Relaxed structures from a DFT study of Cl on an outer site of N in free-standing monolayer MoSi2N4

They can include metastable forms and reference structures, such as a clean host or a free molecule. Learned potentials proposed many of the starting structures, and made any amorphous part.

A slab (ClMo36N143Si72), relaxed in HSE06:
252
Lattice="17.2989 0 0 -8.6494 14.9813 0 0 0 23" pbc="T T F"
N 1.441 0.827 7.235
N 4.325 0.831 7.225
N 7.208 0.833 7.225
N 10.091 0.833 7.226
N 12.974 0.833 7.225
N 15.857 0.831 7.226
N 0 3.329 7.218
N 2.883 3.329 7.218
N 5.766 3.329 7.221
N 8.649 3.328 7.225
N 11.533 3.328 7.225
N 14.416 3.329 7.221
N -1.442 5.83 7.218
N 1.441 5.832 7.214
N 4.325 5.83 7.218
N 7.208 5.826 7.222
N 10.091 5.824 7.224
N 12.974 5.826 7.222
N -2.885 8.327 7.224
N -0.001 8.329 7.221
N 2.884 8.329 7.221
N 5.768 8.327 7.224
N 8.65 8.323 7.225
N 11.532 8.323 7.225
N -4.331 10.824 7.237
N -1.445 10.825 7.227
N 1.441 10.826 7.225
N 4.328 10.825 7.227
N 7.214 10.824 7.237
N 10.091 10.822 7.237
N -5.772 13.32 7.249
N -2.888 13.32 7.234
N -0.002 13.32 7.227
N 2.885 13.32 7.227
N 5.771 13.32 7.234
N 8.655 13.32 7.249
Si 0 1.665 7.719
Si 2.883 1.665 7.719
Si 5.766 1.665 7.719
Si 8.649 1.665 7.723
Si 11.533 1.665 7.723
Si 14.416 1.665 7.719
Si -1.442 4.164 7.714
Si 1.442 4.166 7.709
Si 4.325 4.164 7.714
Si 7.208 4.161 7.72
Si 10.091 4.16 7.722
Si 12.974 4.161 7.72
Si -2.884 6.66 7.718
Si 0 6.664 7.715
Si 2.883 6.664 7.715
Si 5.767 6.66 7.718
Si 8.65 6.657 7.72
Si 11.532 6.657 7.72
Si -4.327 9.156 7.724
Si -1.443 9.159 7.721
Si 1.441 9.161 7.72
Si 4.326 9.159 7.721
Si 7.21 9.156 7.724
Si 10.091 9.155 7.724
Si -5.77 11.655 7.741
Si -2.886 11.655 7.728
Si -0.001 11.656 7.723
Si 2.884 11.656 7.723
Si 5.769 11.655 7.728
Si 8.653 11.655 7.741
Si -4.328 14.152 7.736
Si -1.444 14.151 7.725
Si 1.442 14.151 7.724
Si 4.327 14.151 7.725
Si 7.211 14.152 7.736
Si -7.208 14.151 7.756
N -1.443 4.167 9.448
N 1.441 4.177 9.442
N 4.326 4.167 9.448
N -0.001 6.667 9.449
N 2.884 6.666 9.449
N 0 1.662 9.451
N 2.883 1.662 9.451
N 5.765 1.663 9.454
N 8.648 1.663 9.458
N 11.534 1.663 9.458
N 14.417 1.663 9.454
N 7.208 4.158 9.455
N 10.091 4.156 9.457
N 12.974 4.158 9.455
N -2.884 6.66 9.452
N 5.767 6.66 9.452
N 8.65 6.653 9.455
N 11.532 6.653 9.455
N -4.327 9.155 9.458
N -1.444 9.16 9.455
N 1.441 9.162 9.454
N 4.327 9.16 9.455
N 7.21 9.155 9.458
N 10.091 9.152 9.458
N -5.779 11.661 9.477
N -2.888 11.655 9.462
N -0.002 11.656 9.457
N 2.885 11.656 9.457
N 5.771 11.655 9.462
N 8.662 11.661 9.477
N 1.442 14.15 9.458
N -7.208 14.153 9.5
N -4.337 14.151 9.471
N -1.446 14.15 9.459
N 4.329 14.15 9.459
N 7.22 14.151 9.471
Mo 0.006 0.009 10.718
Mo 2.877 0.009 10.718
Mo 5.761 0.001 10.691
Mo 8.648 0 10.689
Mo 11.534 0 10.689
Mo 14.421 0.001 10.691
Mo -1.441 2.503 10.675
Mo 1.442 2.513 10.662
Mo 4.325 2.503 10.675
Mo 7.205 2.494 10.688
Mo 10.091 2.493 10.69
Mo 12.977 2.494 10.688
Mo -2.883 4.995 10.683
Mo -0.001 5.003 10.678
Mo 2.884 5.003 10.678
Mo 5.766 4.995 10.683
Mo 8.649 4.988 10.687
Mo 11.533 4.988 10.687
Mo -1.443 7.494 10.683
Mo 1.441 7.497 10.682
Mo 4.326 7.494 10.683
Mo 7.209 7.487 10.685
Mo 10.091 7.484 10.686
Mo 12.973 7.487 10.685
Mo -2.886 9.988 10.689
Mo -0.001 9.991 10.687
Mo 2.884 9.991 10.687
Mo 5.768 9.988 10.689
Mo 8.652 9.983 10.69
Mo 11.53 9.983 10.69
Mo -7.208 12.496 10.738
Mo -4.329 12.484 10.696
Mo -1.444 12.486 10.69
Mo 1.442 12.486 10.688
Mo 4.327 12.486 10.69
Mo 7.212 12.484 10.696
N 0.009 1.695 11.89
N 2.875 1.694 11.889
N 5.753 1.667 11.917
N 8.645 1.661 11.921
N 11.537 1.661 11.921
N 14.429 1.668 11.917
N -1.44 4.166 11.911
N 1.441 4.175 11.908
N 4.323 4.166 11.911
N 7.204 4.158 11.917
N 10.091 4.156 11.919
N 12.978 4.158 11.917
N -2.884 6.658 11.914
N -0.001 6.665 11.912
N 2.884 6.665 11.912
N 5.766 6.658 11.914
N 8.649 6.651 11.917
N 11.533 6.651 11.917
N -4.325 9.147 11.917
N 7.208 9.147 11.917
N 10.091 9.143 11.92
N -1.443 9.157 11.917
N 1.442 9.16 11.916
N 4.326 9.157 11.917
N -5.761 11.634 11.925
N 8.644 11.633 11.925
N -2.885 11.652 11.924
N -0.001 11.655 11.919
N 2.884 11.655 11.919
N 5.768 11.652 11.924
N -4.326 14.149 11.923
N 1.442 14.149 11.919
N 7.209 14.149 11.924
N -1.445 14.15 11.919
N 4.328 14.151 11.919
N -7.208 14.223 12.065
Si 0.123 1.712 13.606
Si 2.76 1.711 13.605
Si -1.437 4.169 13.647
Si 1.441 4.195 13.645
Si 4.32 4.168 13.647
Si -2.881 6.654 13.648
Si -0.002 6.672 13.647
Si 2.885 6.672 13.647
Si 5.763 6.654 13.648
Si 5.715 1.661 13.652
Si 8.636 1.66 13.656
Si 11.547 1.66 13.656
Si 14.467 1.662 13.652
Si 7.199 4.151 13.652
Si 10.091 4.15 13.654
Si 12.982 4.151 13.652
Si 8.647 6.643 13.651
Si 11.535 6.643 13.651
Si -4.319 9.135 13.652
Si 7.202 9.135 13.652
Si 10.091 9.13 13.654
Si -1.442 9.16 13.652
Si 1.442 9.164 13.651
Si 4.325 9.16 13.652
Si -5.754 11.602 13.652
Si 8.637 11.602 13.652
Si -2.885 11.652 13.659
Si -0.001 11.658 13.654
Si 2.885 11.658 13.654
Si 5.768 11.652 13.659
Si -4.341 14.146 13.655
Si 7.224 14.147 13.655
Si -1.451 14.153 13.654
Si 1.442 14.152 13.654
Si 4.334 14.153 13.654
Si -7.208 14.056 13.86
N 4.231 0.842 14.123
N 7.176 0.837 14.147
N 10.091 0.835 14.15
N 13.006 0.837 14.147
N 15.95 0.842 14.122
N 5.751 3.326 14.148
N 14.431 3.327 14.148
N 0.01 3.363 14.15
N 2.872 3.362 14.149
N -1.438 5.832 14.144
N 4.321 5.832 14.144
N 7.202 5.817 14.147
N 10.091 5.815 14.149
N 12.979 5.817 14.147
N 1.442 5.852 14.144
N -2.877 8.314 14.149
N 0 8.333 14.147
N 2.883 8.333 14.147
N 5.76 8.314 14.149
N 8.646 8.305 14.149
N 11.536 8.305 14.149
N 1.442 10.828 14.149
N 10.091 10.79 14.15
N -0.004 13.324 14.149
N 2.887 13.324 14.149
N 8.644 3.324 14.151
N 11.538 3.324 14.151
N -4.312 10.791 14.154
N -1.441 10.824 14.152
N 4.324 10.823 14.152
N 7.195 10.791 14.154
N -5.722 13.24 14.159
N 8.605 13.239 14.159
N -2.89 13.321 14.151
N 5.773 13.321 14.151
Cl 1.441 0.116 15.786

A slab (ClMo36N143Si72, charge -1, net moment 1 μB), relaxed in HSE06:
252
Lattice="17.2989 0 0 -8.6494 14.9813 0 0 0 23" pbc="T T F"
N 1.442 0.832 7.105
N 4.326 0.832 7.1
N 7.209 0.832 7.095
N 10.091 0.832 7.095
N 12.973 0.832 7.095
N 15.856 0.832 7.1
N -0.001 3.33 7.097
N 2.884 3.33 7.097
N 5.768 3.331 7.096
N 8.65 3.332 7.096
N 11.532 3.332 7.096
N 14.414 3.331 7.096
N -1.443 5.829 7.1
N 1.441 5.828 7.099
N 4.326 5.829 7.1
N 7.209 5.831 7.101
N 10.091 5.831 7.101
N 12.973 5.831 7.101
N -2.886 8.327 7.106
N -0.001 8.325 7.103
N 2.884 8.325 7.103
N 5.769 8.327 7.106
N 8.651 8.329 7.108
N 11.531 8.329 7.108
N -4.329 10.826 7.115
N -1.444 10.821 7.106
N 1.442 10.82 7.103
N 4.327 10.821 7.106
N 7.212 10.826 7.115
N 10.091 10.827 7.118
N -5.769 13.321 7.117
N -2.885 13.318 7.106
N 0 13.316 7.1
N 2.883 13.316 7.1
N 5.768 13.318 7.106
N 8.652 13.321 7.117
Si -0.001 1.665 7.605
Si 2.884 1.665 7.605
Si 5.767 1.665 7.601
Si 8.65 1.665 7.599
Si 11.532 1.665 7.599
Si 14.415 1.665 7.601
Si -1.442 4.163 7.602
Si 1.441 4.162 7.601
Si 4.325 4.163 7.602
Si 7.208 4.164 7.602
Si 10.091 4.165 7.601
Si 12.973 4.164 7.602
Si -2.884 6.662 7.607
Si -0.001 6.659 7.606
Si 2.884 6.659 7.606
Si 5.767 6.662 7.607
Si 8.65 6.664 7.607
Si 11.532 6.664 7.607
Si -4.327 9.161 7.614
Si -1.443 9.157 7.609
Si 1.442 9.156 7.607
Si 4.326 9.157 7.609
Si 7.21 9.161 7.614
Si 10.091 9.163 7.616
Si -5.769 11.66 7.628
Si -2.885 11.655 7.614
Si -0.001 11.652 7.607
Si 2.884 11.652 7.607
Si 5.768 11.655 7.614
Si 8.652 11.66 7.628
Si -1.442 14.149 7.605
Si 1.442 14.149 7.602
Si 4.325 14.149 7.605
Si -7.208 14.153 7.627
Si -4.325 14.151 7.617
Si 7.209 14.151 7.617
N -0.002 1.664 9.333
N 2.885 1.664 9.333
N 5.772 1.665 9.33
N 8.652 1.666 9.329
N 11.53 1.666 9.329
N 14.41 1.665 9.33
N -1.443 4.163 9.332
N 1.441 4.161 9.331
N 4.326 4.163 9.332
N 7.209 4.167 9.332
N 10.091 4.168 9.332
N 12.973 4.167 9.332
N -2.884 6.661 9.338
N 0 6.656 9.337
N 2.883 6.656 9.337
N 5.767 6.661 9.338
N 8.65 6.666 9.338
N 11.532 6.666 9.338
N -4.327 9.162 9.345
N -1.442 9.155 9.34
N 1.442 9.153 9.338
N 4.325 9.155 9.34
N 7.21 9.162 9.345
N 10.091 9.166 9.347
N 0 11.65 9.338
N 2.883 11.65 9.338
N -2.884 11.653 9.344
N 5.767 11.653 9.344
N -4.325 14.149 9.346
N -1.44 14.147 9.335
N 1.442 14.147 9.333
N 4.323 14.147 9.335
N 7.208 14.149 9.345
N -5.773 11.667 9.359
N 8.656 11.667 9.359
N -7.208 14.156 9.359
Mo 0.004 0.005 10.583
Mo 2.879 0.005 10.583
Mo 5.77 0.002 10.567
Mo 8.651 0.001 10.564
Mo 11.531 0.001 10.563
Mo 14.412 0.002 10.567
Mo 1.441 2.497 10.56
Mo 4.33 2.497 10.558
Mo 7.212 2.5 10.56
Mo 10.091 2.501 10.56
Mo 12.97 2.5 10.56
Mo 15.852 2.497 10.558
Mo -2.883 4.994 10.567
Mo 0 4.989 10.567
Mo 2.883 4.989 10.567
Mo 5.766 4.994 10.567
Mo 8.65 4.999 10.565
Mo 11.532 4.999 10.565
Mo -4.324 7.495 10.572
Mo -1.441 7.488 10.57
Mo 1.441 7.486 10.569
Mo 4.324 7.488 10.57
Mo 7.207 7.495 10.572
Mo 10.091 7.498 10.573
Mo -5.768 9.998 10.58
Mo -2.882 9.989 10.574
Mo 0.001 9.985 10.57
Mo 2.882 9.985 10.57
Mo 5.765 9.989 10.574
Mo 8.651 9.998 10.58
Mo -7.208 12.512 10.611
Mo -4.324 12.489 10.58
Mo -1.44 12.484 10.571
Mo 1.442 12.483 10.568
Mo 4.323 12.484 10.571
Mo 7.207 12.489 10.58
N -0.01 1.671 11.78
N 2.893 1.671 11.78
N 5.779 1.671 11.79
N 8.654 1.669 11.79
N 11.528 1.669 11.79
N 14.403 1.671 11.79
N -1.442 4.154 11.797
N 1.441 4.151 11.795
N 4.325 4.154 11.797
N 7.211 4.164 11.794
N 10.091 4.166 11.793
N 12.971 4.164 11.794
N -2.881 6.656 11.801
N 0.001 6.651 11.799
N 2.882 6.651 11.799
N 5.764 6.656 11.801
N 8.649 6.662 11.801
N 11.533 6.662 11.801
N 1.442 9.149 11.801
N -4.323 9.157 11.805
N -1.439 9.151 11.802
N 4.322 9.151 11.802
N 7.206 9.157 11.805
N 10.091 9.162 11.809
N 0.002 11.649 11.801
N 2.881 11.649 11.801
N -5.763 11.659 11.814
N -2.878 11.651 11.805
N 5.761 11.651 11.805
N 8.646 11.659 11.814
N 1.442 14.15 11.796
N -4.314 14.155 11.804
N -1.436 14.151 11.797
N 4.319 14.151 11.797
N 7.197 14.155 11.804
N -7.208 14.217 11.878
Si -0.009 1.555 13.515
Si 2.892 1.554 13.515
Si 5.794 1.662 13.526
Si 8.658 1.665 13.524
Si 11.524 1.665 13.524
Si 14.388 1.662 13.526
Si -1.431 4.122 13.534
Si 1.442 4.1 13.534
Si 4.314 4.122 13.534
Si 7.21 4.163 13.528
Si 10.091 4.166 13.527
Si 12.972 4.163 13.528
Si -2.878 6.647 13.535
Si 0.005 6.63 13.534
Si 2.878 6.63 13.534
Si 5.761 6.647 13.535
Si 8.649 6.666 13.535
Si 11.533 6.666 13.534
Si -1.439 9.143 13.536
Si 1.442 9.138 13.535
Si 4.322 9.143 13.536
Si -4.326 9.164 13.541
Si 7.209 9.164 13.541
Si 10.091 9.174 13.544
Si -2.883 11.649 13.541
Si 0.001 11.643 13.535
Si 2.882 11.643 13.535
Si 5.766 11.649 13.541
Si -4.325 14.145 13.548
Si -1.437 14.144 13.532
Si 1.442 14.144 13.53
Si 4.32 14.144 13.532
Si 7.208 14.145 13.548
Si -5.776 11.695 13.553
Si 8.66 11.696 13.553
Si -7.207 14.402 13.767
N 4.394 0.825 14.034
N 7.232 0.829 14.026
N 10.091 0.829 14.027
N 12.95 0.829 14.026
N 15.788 0.825 14.034
N 0.004 3.262 14.023
N 2.879 3.261 14.023
N 5.778 3.326 14.027
N 8.653 3.33 14.025
N 11.529 3.33 14.025
N 14.404 3.326 14.027
N -1.438 5.799 14.03
N 1.442 5.784 14.028
N 4.321 5.799 14.03
N 7.21 5.826 14.032
N 10.091 5.83 14.031
N 12.972 5.826 14.032
N -2.882 8.315 14.035
N 0.002 8.301 14.033
N 2.881 8.301 14.033
N 5.765 8.315 14.035
N 8.65 8.328 14.038
N 11.531 8.328 14.038
N -4.328 10.825 14.037
N -1.438 10.808 14.035
N 1.442 10.805 14.034
N 4.321 10.808 14.035
N 7.211 10.826 14.037
N 10.091 10.833 14.042
N -5.755 13.338 14.04
N -2.868 13.309 14.033
N 0.005 13.308 14.031
N 2.878 13.308 14.031
N 5.751 13.309 14.033
N 8.639 13.339 14.039
Cl 1.44 0.172 15.905

A slab (ClMo36N143Si72, charge -1, net moment 1 μB), relaxed in HSE06:
252
Lattice="17.2989 0 0 -8.6494 14.9813 0 0 0 23" pbc="T T F"
N 1.443 0.835 7.105
N 4.328 0.836 7.1
N 7.211 0.836 7.095
N 10.093 0.836 7.094
N 12.975 0.836 7.095
N 15.858 0.836 7.1
N 0.001 3.334 7.097
N 2.886 3.334 7.097
N 5.77 3.335 7.096
N 8.652 3.336 7.096
N 11.534 3.335 7.096
N 14.416 3.335 7.096
N -1.441 5.833 7.1
N 1.443 5.832 7.099
N 4.328 5.833 7.1
N 7.211 5.835 7.101
N 10.093 5.835 7.101
N 12.975 5.835 7.101
N -2.884 8.331 7.106
N 0.001 8.328 7.103
N 2.886 8.328 7.103
N 5.771 8.331 7.106
N 8.653 8.333 7.108
N 11.533 8.333 7.108
N -4.327 10.83 7.115
N -1.442 10.825 7.105
N 1.443 10.824 7.103
N 4.329 10.825 7.105
N 7.214 10.83 7.115
N 10.093 10.831 7.118
N -5.767 13.325 7.117
N -2.883 13.322 7.106
N 0.002 13.32 7.1
N 2.885 13.32 7.1
N 5.77 13.322 7.106
N 8.653 13.325 7.117
Si 0.001 1.669 7.606
Si 2.886 1.669 7.606
Si 5.769 1.669 7.601
Si 8.652 1.669 7.598
Si 11.534 1.669 7.599
Si 14.417 1.669 7.601
Si -1.44 4.166 7.602
Si 1.443 4.165 7.601
Si 4.327 4.166 7.602
Si 7.21 4.168 7.601
Si 10.093 4.169 7.601
Si 12.975 4.168 7.602
Si -2.882 6.666 7.607
Si 0.001 6.663 7.606
Si 2.885 6.663 7.606
Si 5.769 6.666 7.607
Si 8.652 6.668 7.607
Si 11.534 6.668 7.607
Si -4.325 9.165 7.614
Si -1.441 9.161 7.609
Si 1.443 9.159 7.607
Si 4.328 9.161 7.609
Si 7.212 9.165 7.614
Si 10.093 9.166 7.616
Si -5.767 11.663 7.628
Si -2.883 11.659 7.614
Si 0.001 11.656 7.607
Si 2.886 11.656 7.607
Si 5.77 11.659 7.614
Si 8.654 11.663 7.628
Si -7.206 14.157 7.627
Si -4.324 14.155 7.617
Si -1.44 14.153 7.605
Si 1.443 14.152 7.602
Si 4.327 14.153 7.605
Si 7.21 14.155 7.617
N 0 1.667 9.333
N 2.887 1.668 9.333
N 5.774 1.668 9.33
N 8.654 1.67 9.329
N 11.532 1.67 9.329
N 14.412 1.668 9.33
N -1.441 4.167 9.332
N 1.443 4.165 9.331
N 4.328 4.167 9.332
N 7.211 4.171 9.332
N 10.093 4.172 9.332
N 12.975 4.171 9.332
N -2.882 6.665 9.338
N 0.002 6.66 9.337
N 2.885 6.66 9.337
N 5.768 6.665 9.338
N 8.652 6.67 9.338
N 11.534 6.67 9.338
N -4.325 9.165 9.345
N -1.44 9.159 9.34
N 1.443 9.156 9.338
N 4.327 9.159 9.34
N 7.212 9.165 9.345
N 10.093 9.17 9.347
N -2.882 11.657 9.344
N 0.002 11.654 9.338
N 2.885 11.654 9.338
N 5.769 11.657 9.344
N -4.323 14.153 9.346
N -1.438 14.151 9.335
N 1.443 14.151 9.333
N 4.325 14.151 9.335
N 7.21 14.152 9.345
N -5.771 11.671 9.359
N 8.658 11.671 9.359
N -7.206 14.16 9.359
Mo 0.006 0.009 10.583
Mo 2.881 0.009 10.584
Mo 5.771 0.006 10.567
Mo 8.653 0.005 10.563
Mo 11.533 0.005 10.563
Mo 14.414 0.006 10.567
Mo -1.445 2.501 10.558
Mo 1.443 2.501 10.56
Mo 4.332 2.501 10.558
Mo 7.214 2.504 10.56
Mo 10.093 2.505 10.559
Mo 12.972 2.504 10.56
Mo -2.881 4.998 10.567
Mo 0.002 4.993 10.567
Mo 2.885 4.993 10.566
Mo 5.768 4.998 10.566
Mo 8.652 5.003 10.565
Mo 11.534 5.003 10.565
Mo -4.322 7.499 10.572
Mo -1.439 7.492 10.57
Mo 1.443 7.49 10.569
Mo 4.326 7.492 10.57
Mo 7.209 7.498 10.572
Mo 10.093 7.502 10.573
Mo -5.766 10.002 10.58
Mo -2.881 9.993 10.574
Mo 0.002 9.989 10.57
Mo 2.884 9.989 10.57
Mo 5.767 9.993 10.574
Mo 8.653 10.002 10.58
Mo -7.206 12.516 10.611
Mo -4.322 12.493 10.58
Mo -1.438 12.488 10.571
Mo 1.443 12.487 10.568
Mo 4.325 12.488 10.571
Mo 7.209 12.493 10.58
N -0.008 1.675 11.781
N 2.895 1.675 11.781
N 5.781 1.675 11.79
N 8.656 1.673 11.79
N 11.53 1.672 11.79
N 14.405 1.674 11.79
N -1.44 4.158 11.797
N 1.444 4.155 11.795
N 4.327 4.158 11.797
N 7.213 4.168 11.794
N 10.093 4.17 11.793
N 12.973 4.168 11.794
N -2.879 6.66 11.801
N 0.003 6.654 11.799
N 2.884 6.654 11.799
N 5.766 6.66 11.801
N 8.651 6.666 11.8
N 11.535 6.666 11.801
N -4.321 9.161 11.805
N -1.437 9.155 11.802
N 1.443 9.153 11.801
N 4.324 9.155 11.802
N 7.208 9.161 11.805
N 10.093 9.165 11.809
N -5.761 11.663 11.815
N -2.876 11.655 11.805
N 0.004 11.653 11.801
N 2.883 11.653 11.8
N 5.763 11.655 11.805
N 8.648 11.663 11.814
N -4.313 14.159 11.805
N -1.434 14.155 11.797
N 1.443 14.153 11.796
N 4.321 14.154 11.797
N 7.199 14.159 11.805
N -7.206 14.22 11.878
Si -0.007 1.557 13.515
Si 2.895 1.559 13.515
Si 5.796 1.666 13.526
Si 8.66 1.669 13.524
Si 11.526 1.668 13.524
Si 14.39 1.666 13.526
Si -1.429 4.126 13.534
Si 1.444 4.104 13.534
Si 4.316 4.127 13.534
Si 7.212 4.167 13.528
Si 10.093 4.17 13.527
Si 12.974 4.167 13.528
Si 0.007 6.634 13.534
Si 2.88 6.634 13.534
Si -2.876 6.651 13.535
Si 5.763 6.651 13.535
Si 8.651 6.67 13.534
Si 11.535 6.67 13.534
Si -1.437 9.147 13.536
Si 1.443 9.142 13.535
Si 4.324 9.147 13.536
Si -4.324 9.168 13.541
Si 7.21 9.167 13.541
Si 10.093 9.178 13.544
Si 0.002 11.646 13.535
Si 2.884 11.646 13.535
Si -2.882 11.653 13.541
Si 5.768 11.653 13.541
Si -4.323 14.149 13.549
Si -1.435 14.148 13.532
Si 1.443 14.147 13.53
Si 4.322 14.147 13.532
Si 7.209 14.149 13.549
Si -5.775 11.7 13.553
Si 8.661 11.699 13.553
Si -7.208 14.405 13.767
N 4.396 0.829 14.034
N 7.234 0.833 14.026
N 10.093 0.833 14.027
N 12.952 0.832 14.026
N 15.79 0.829 14.034
N 0.006 3.264 14.023
N 2.882 3.266 14.024
N 5.78 3.33 14.027
N 8.655 3.334 14.025
N 11.531 3.334 14.025
N 14.406 3.329 14.028
N -1.436 5.803 14.03
N 1.443 5.788 14.028
N 4.323 5.803 14.03
N 7.212 5.83 14.032
N 10.093 5.834 14.031
N 12.974 5.83 14.032
N -2.881 8.319 14.035
N 0.004 8.305 14.033
N 2.883 8.305 14.033
N 5.767 8.318 14.035
N 8.652 8.332 14.038
N 11.533 8.332 14.038
N -4.326 10.83 14.037
N -1.436 10.812 14.035
N 1.443 10.809 14.034
N 4.323 10.812 14.035
N 7.212 10.829 14.037
N 10.093 10.837 14.042
N -5.754 13.343 14.04
N -2.866 13.313 14.033
N 0.007 13.312 14.031
N 2.88 13.312 14.031
N 5.752 13.313 14.033
N 8.64 13.341 14.04
Cl 1.439 0.175 15.906
